Relaxed point defects in AuGaTe2 (I-42d)

Each is one defect in a periodic cell, named by the atoms that it adds and removes. Nearby atoms may have rearranged, and its site needn't be the most stable one. Unless it was free, the lattice is the bulk crystal's, which may come from another functional.

One interstitial H atom (Au2Ga2HTe4), relaxed in r2SCAN+rVV10 with the lattice free:
9
Lattice="-6.2747 -0.0041 0.2371 2.8979 3.1938 5.8781 12.0661 12.7655 11.5138" pbc="T T T"
Au 0.342 2.979 3.105
Te 4.412 4.784 6.963
Te 1.262 7.969 7.583
Te 4.286 8.495 10.212
Ga 8.868 9.761 11.594
Ga 8.874 12.951 14.468
H 13.456 15.022 15.85
Te 10.319 14.594 15.969
Au 14.504 15.748 17.08
